Relaxed structures: R-3m RbNdSe2(0001) on F-43m AlP(111)A

6 cells of RbNdSe2(0001) on 8 of AlP(111)A, with [1-100] along [10-1]; the film is strained by +2.7% and +2.7% in the plane and −2.4% along its normal. The learned potential PET-MAD placed the film on the substrate, for up to three pairs of terminations. DFT then relaxed up to 6 Å on each side of the interface, with the rest of the substrate held and the rest of the film rigid, and the same atoms of each slab alone.

The interface (56 Al, 18 Nd, 56 P, 18 Rb and 36 Se atoms), relaxed in r2SCAN+rVV10:
184
Lattice="7.7267 0 0 0 13.383 0 0 0 60.48" pbc="T T F"
Al 1.93 1.121 7.438
Al 5.793 7.813 7.438
P 1.929 5.578 8.164
P 5.792 12.269 8.164
P 0.089 2.178 8.332
P 3.769 2.177 8.335
P 5.794 5.691 8.333
P 3.953 8.87 8.332
P 7.632 8.869 8.335
P 1.931 12.382 8.333
Al 5.791 3.353 8.855
Al 1.928 10.044 8.855
Al 1.93 3.514 9.211
Al 0.143 6.61 9.212
Al 3.718 6.61 9.209
Al 5.793 10.206 9.211
Al 4.007 13.301 9.212
Al 7.581 13.302 9.209
P 5.795 3.346 11.324
P 1.932 10.038 11.324
P 1.932 3.352 11.55
P 3.858 6.688 11.549
P 5.796 10.043 11.55
P 7.721 13.38 11.549
P 0.006 6.689 11.55
P 3.869 13.38 11.55
Al 1.932 1.115 12.273
Al 5.795 1.115 12.273
Al 0 4.461 12.273
Al 3.863 4.461 12.273
Al 1.932 7.807 12.273
Al 5.795 7.807 12.273
Al 0 11.152 12.273
Al 3.863 11.152 12.273
P 1.932 1.115 14.639
P 5.795 1.115 14.639
P 0 4.461 14.639
P 3.863 4.461 14.639
P 1.932 7.807 14.639
P 5.795 7.807 14.639
P 0 11.152 14.639
P 3.863 11.152 14.639
Al 0 2.231 15.428
Al 3.863 2.231 15.428
Al 1.932 5.576 15.428
Al 5.795 5.576 15.428
Al 0 8.922 15.428
Al 3.863 8.922 15.428
Al 1.932 12.268 15.428
Al 5.795 12.268 15.428
P 0 2.231 17.794
P 3.863 2.231 17.794
P 1.932 5.576 17.794
P 5.795 5.576 17.794
P 0 8.922 17.794
P 3.863 8.922 17.794
P 1.932 12.268 17.794
P 5.795 12.268 17.794
Al 0 0 18.582
Al 3.863 0 18.582
Al 1.932 3.346 18.582
Al 5.795 3.346 18.582
Al 0 6.691 18.582
Al 3.863 6.691 18.582
Al 1.932 10.037 18.582
Al 5.795 10.037 18.582
P 0 0 20.948
P 3.863 0 20.948
P 1.932 3.346 20.948
P 5.795 3.346 20.948
P 0 6.691 20.948
P 3.863 6.691 20.948
P 1.932 10.037 20.948
P 5.795 10.037 20.948
Al 1.932 1.115 21.736
Al 5.795 1.115 21.736
Al 0 4.461 21.736
Al 3.863 4.461 21.736
Al 1.932 7.807 21.736
Al 5.795 7.807 21.736
Al 0 11.152 21.736
Al 3.863 11.152 21.736
P 1.921 1.116 24.108
P 5.806 1.107 24.109
P 0.001 4.463 24.116
P 3.866 4.462 24.109
P 1.943 7.798 24.1
P 5.782 7.801 24.099
P 0.005 11.177 24.1
P 3.867 11.153 24.115
Al -0.001 8.933 24.801
Al 3.867 2.219 24.855
Al 1.933 12.281 24.949
Al 7.723 2.224 24.953
Al 1.948 5.579 24.954
Al 5.783 5.583 24.952
Al 3.861 8.914 24.953
Al 5.805 12.272 24.957
P 0 8.934 27.206
P 7.722 2.058 27.343
P 3.868 2.215 27.279
P 2.135 5.699 27.34
P 5.595 5.711 27.337
Al 0.003 6.539 27.288
P 3.856 8.673 27.327
P 1.755 12.374 27.327
P 5.994 12.358 27.338
Al 1.832 3.43 27.381
Al 5.895 3.445 27.397
Al 2.095 10.118 27.389
Al 5.628 10.104 27.408
Al 3.879 13.218 27.501
Rb 0.094 13.357 30.27
Rb 0.108 4.474 30.466
Rb 0.129 8.834 30.55
Se 1.416 2.196 32.351
Se 5.285 4.428 32.414
Se 1.42 6.641 32.445
Se 5.279 8.882 32.427
Se 1.42 11.126 32.363
Se 5.287 13.345 32.363
Nd 6.546 2.182 33.941
Nd 2.74 4.407 33.927
Nd 2.741 8.896 33.936
Nd 6.544 11.132 33.949
Nd 2.738 13.351 33.88
Nd 6.538 6.648 33.999
Se 3.986 2.178 35.493
Se 0.146 4.405 35.505
Se 3.975 6.652 35.517
Se 0.145 8.9 35.503
Se 3.982 11.132 35.495
Se 0.155 13.349 35.482
Rb 1.42 2.193 37.806
Rb 5.284 4.423 37.806
Rb 1.42 6.654 37.806
Rb 5.284 8.884 37.806
Rb 1.42 11.115 37.806
Rb 5.284 13.345 37.806
Se 6.571 2.193 40.123
Se 2.708 4.424 40.123
Se 6.571 6.654 40.123
Se 2.708 8.885 40.123
Se 6.571 11.115 40.123
Se 2.708 13.346 40.123
Nd 3.997 2.193 41.675
Nd 0.134 4.424 41.675
Nd 3.997 6.654 41.675
Nd 0.134 8.885 41.675
Nd 3.997 11.115 41.675
Nd 0.134 13.346 41.675
Se 1.422 2.192 43.227
Se 5.285 4.423 43.227
Se 1.422 6.653 43.227
Se 5.285 8.883 43.227
Se 1.422 11.114 43.227
Se 5.285 13.345 43.227
Rb 6.572 2.193 45.544
Rb 2.708 4.423 45.544
Rb 6.572 6.654 45.544
Rb 2.708 8.884 45.544
Rb 6.572 11.115 45.544
Rb 2.708 13.345 45.544
Se 3.995 2.193 47.861
Se 0.132 4.424 47.861
Se 3.995 6.654 47.861
Se 0.132 8.885 47.861
Se 3.995 11.115 47.861
Se 0.132 13.346 47.861
Nd 1.446 2.192 49.442
Nd 1.446 6.654 49.442
Nd 1.446 11.114 49.442
Nd 5.256 4.422 49.484
Nd 5.256 8.883 49.484
Nd 5.256 13.344 49.484
Se 2.708 4.423 51.035
Se 2.708 8.884 51.035
Se 2.708 13.346 51.035
Se 6.582 2.192 51.076
Se 6.582 6.653 51.076
Se 6.582 11.114 51.076
Rb 0.16 4.418 53.067
Rb 0.16 8.879 53.067
Rb 0.16 13.34 53.067

The strained slab of R-3m RbNdSe2(0001) alone (18 Nd, 18 Rb and 36 Se atoms), relaxed in r2SCAN+rVV10:
72
Lattice="7.7267 0 0 0 13.383 0 0 0 35.84" pbc="T T F"
Rb 0.105 4.425 6.627
Rb 0.104 8.884 6.626
Rb 0.106 13.347 6.626
Se 1.411 2.194 8.582
Se 5.304 4.424 8.629
Se 1.411 6.655 8.582
Se 5.304 8.885 8.629
Se 1.411 11.115 8.581
Se 5.304 13.346 8.629
Nd 2.748 4.424 10.13
Nd 2.747 8.885 10.13
Nd 2.748 13.346 10.13
Nd 6.552 2.194 10.194
Nd 6.551 6.655 10.194
Nd 6.552 11.116 10.193
Se 3.979 2.193 11.716
Se 0.166 4.424 11.721
Se 3.979 6.654 11.716
Se 0.166 8.885 11.721
Se 3.979 11.116 11.716
Se 0.166 13.346 11.72
Rb 1.429 2.192 14.042
Rb 5.292 4.423 14.042
Rb 1.429 6.653 14.042
Rb 5.292 8.884 14.042
Rb 1.429 11.114 14.042
Rb 5.292 13.345 14.042
Se 6.579 2.192 16.359
Se 2.716 4.423 16.359
Se 6.579 6.654 16.359
Se 2.716 8.884 16.359
Se 6.579 11.114 16.359
Se 2.716 13.345 16.359
Nd 4.005 2.192 17.911
Nd 0.142 4.423 17.911
Nd 4.005 6.653 17.911
Nd 0.142 8.884 17.911
Nd 4.005 11.114 17.911
Nd 0.142 13.345 17.911
Se 1.43 2.191 19.464
Se 5.293 4.422 19.464
Se 1.43 6.652 19.464
Se 5.293 8.883 19.464
Se 1.43 11.113 19.464
Se 5.293 13.344 19.464
Rb 6.58 2.192 21.78
Rb 2.716 4.423 21.78
Rb 6.58 6.653 21.78
Rb 2.716 8.884 21.78
Rb 6.58 11.114 21.78
Rb 2.716 13.345 21.78
Se 4.003 2.192 24.097
Se 0.14 4.423 24.097
Se 4.003 6.654 24.097
Se 0.14 8.884 24.097
Se 4.003 11.114 24.097
Se 0.14 13.345 24.097
Nd 1.454 2.192 25.678
Nd 5.264 4.421 25.721
Nd 1.454 6.653 25.678
Nd 5.264 8.882 25.721
Nd 1.454 11.114 25.678
Nd 5.264 13.343 25.721
Se 6.591 2.191 27.312
Se 2.716 4.423 27.271
Se 6.591 6.652 27.312
Se 2.716 8.884 27.271
Se 6.591 11.113 27.312
Se 2.716 13.345 27.271
Rb 0.168 4.417 29.303
Rb 0.168 8.878 29.303
Rb 0.168 13.339 29.303

The interface (56 Al, 18 Nd, 56 P, 18 Rb and 36 Se atoms), relaxed in r2SCAN+rVV10:
184
Lattice="7.7267 0 0 0 13.383 0 0 0 61.44" pbc="T T F"
P 3.901 2.259 6.935
P 7.685 2.257 6.934
P 5.793 5.533 6.933
P 3.822 8.949 6.934
P 0.037 8.951 6.935
P 1.93 12.225 6.933
Al 0.399 0.234 7.927
Al 3.464 0.234 7.928
Al 1.93 2.893 7.927
Al 5.794 3.351 7.895
Al 4.262 6.926 7.927
Al 7.328 6.926 7.928
Al 5.794 9.584 7.927
Al 1.931 10.042 7.895
P 1.931 3.374 10.245
P 0.021 6.683 10.247
P 3.843 6.683 10.245
P 5.795 10.065 10.245
P 3.884 13.375 10.247
P 7.707 13.375 10.245
P 5.795 3.35 10.272
P 1.932 10.041 10.272
Al 1.932 1.119 11.04
Al 5.796 1.139 11.033
Al 3.88 4.456 11.034
Al 7.71 4.455 11.034
Al 1.932 7.83 11.033
Al 5.795 7.811 11.04
Al 0.017 11.147 11.034
Al 3.846 11.146 11.034
P 1.932 1.115 13.407
P 5.795 1.115 13.407
P 0 4.461 13.407
P 3.863 4.461 13.407
P 1.932 7.807 13.407
P 5.795 7.807 13.407
P 0 11.152 13.407
P 3.863 11.152 13.407
Al 0 2.231 14.195
Al 3.863 2.231 14.195
Al 1.932 5.576 14.195
Al 5.795 5.576 14.195
Al 0 8.922 14.195
Al 3.863 8.922 14.195
Al 1.932 12.268 14.195
Al 5.795 12.268 14.195
P 0 2.231 16.561
P 3.863 2.231 16.561
P 1.932 5.576 16.561
P 5.795 5.576 16.561
P 0 8.922 16.561
P 3.863 8.922 16.561
P 1.932 12.268 16.561
P 5.795 12.268 16.561
Al 0 0 17.35
Al 3.863 0 17.35
Al 1.932 3.346 17.35
Al 5.795 3.346 17.35
Al 0 6.691 17.35
Al 3.863 6.691 17.35
Al 1.932 10.037 17.35
Al 5.795 10.037 17.35
P 0 0 19.715
P 3.863 0 19.715
P 1.932 3.346 19.715
P 5.795 3.346 19.715
P 0 6.691 19.715
P 3.863 6.691 19.715
P 1.932 10.037 19.715
P 5.795 10.037 19.715
Al 1.932 1.115 20.504
Al 5.795 1.115 20.504
Al 0 4.461 20.504
Al 3.863 4.461 20.504
Al 1.932 7.807 20.504
Al 5.795 7.807 20.504
Al 0 11.152 20.504
Al 3.863 11.152 20.504
P 1.931 1.098 22.863
P 5.794 1.077 22.891
P 0.042 4.505 22.896
P 3.82 4.505 22.895
P 1.931 7.789 22.859
P 5.794 7.768 22.89
P 0.04 11.202 22.898
P 3.821 11.202 22.898
Al 0.006 2.251 23.559
Al 3.856 2.251 23.558
Al 0.007 8.945 23.552
Al 3.855 8.945 23.552
Al 5.794 5.506 23.71
Al 5.794 12.203 23.721
Al 1.931 5.64 23.843
Al 1.931 12.334 23.85
P 0.057 2.218 25.901
P 3.801 2.218 25.901
P 0.061 8.918 25.89
P 3.797 8.918 25.89
P 5.793 5.304 26.079
P 5.793 12.011 26.097
Al 1.929 3.466 26.328
Al 1.929 10.165 26.323
P 1.929 5.77 26.401
P 1.929 12.469 26.42
Al 5.793 9.661 26.844
Al 5.792 2.967 26.859
Al 4.186 6.819 26.926
Al 7.399 6.819 26.927
Al 4.188 0.135 26.962
Al 7.396 0.135 26.963
P 5.792 7.838 28.433
P 5.792 1.168 28.498
Rb 5.8 3.637 31.684
Rb 5.797 12.659 31.698
Rb 5.785 8.157 31.802
Se 7.09 1.463 33.795
Se 3.272 3.69 33.821
Se 7.085 5.902 33.792
Se 7.086 10.403 33.799
Se 3.269 12.616 33.829
Se 3.25 8.155 33.857
Nd 0.699 3.69 35.31
Nd 0.689 8.152 35.318
Nd 0.699 12.618 35.314
Nd 4.514 1.463 35.372
Nd 4.511 5.914 35.373
Nd 4.51 10.392 35.378
Se 1.941 1.464 36.911
Se 5.845 3.691 36.921
Se 1.934 5.919 36.91
Se 5.84 8.152 36.919
Se 1.932 10.386 36.913
Se 5.844 12.618 36.923
Rb 7.109 1.462 39.215
Rb 3.245 3.693 39.215
Rb 7.109 5.923 39.215
Rb 3.245 8.154 39.215
Rb 7.109 10.384 39.215
Rb 3.245 12.615 39.215
Se 4.532 1.462 41.532
Se 0.669 3.693 41.532
Se 4.532 5.924 41.532
Se 0.669 8.154 41.532
Se 4.532 10.384 41.532
Se 0.669 12.615 41.532
Nd 1.958 1.462 43.084
Nd 5.822 3.693 43.084
Nd 1.958 5.923 43.084
Nd 5.822 8.154 43.084
Nd 1.958 10.384 43.084
Nd 5.822 12.615 43.084
Se 7.11 1.461 44.637
Se 3.246 3.692 44.637
Se 7.11 5.922 44.637
Se 3.246 8.153 44.637
Se 7.11 10.383 44.637
Se 3.246 12.614 44.637
Rb 4.533 1.462 46.953
Rb 0.67 3.693 46.953
Rb 4.533 5.923 46.953
Rb 0.67 8.154 46.953
Rb 4.533 10.384 46.953
Rb 0.67 12.615 46.953
Se 1.957 1.462 49.27
Se 5.82 3.693 49.27
Se 1.957 5.924 49.27
Se 5.82 8.154 49.27
Se 1.957 10.384 49.27
Se 5.82 12.615 49.27
Nd 7.134 1.462 50.851
Nd 3.217 3.691 50.894
Nd 7.134 5.923 50.851
Nd 3.217 8.152 50.894
Nd 7.134 10.384 50.851
Nd 3.217 12.613 50.894
Se 0.669 3.693 52.444
Se 0.669 8.154 52.444
Se 0.669 12.615 52.444
Se 4.544 1.461 52.486
Se 4.544 5.922 52.486
Se 4.544 10.383 52.486
Rb 5.848 3.687 54.476
Rb 5.848 8.148 54.476
Rb 5.848 12.609 54.476
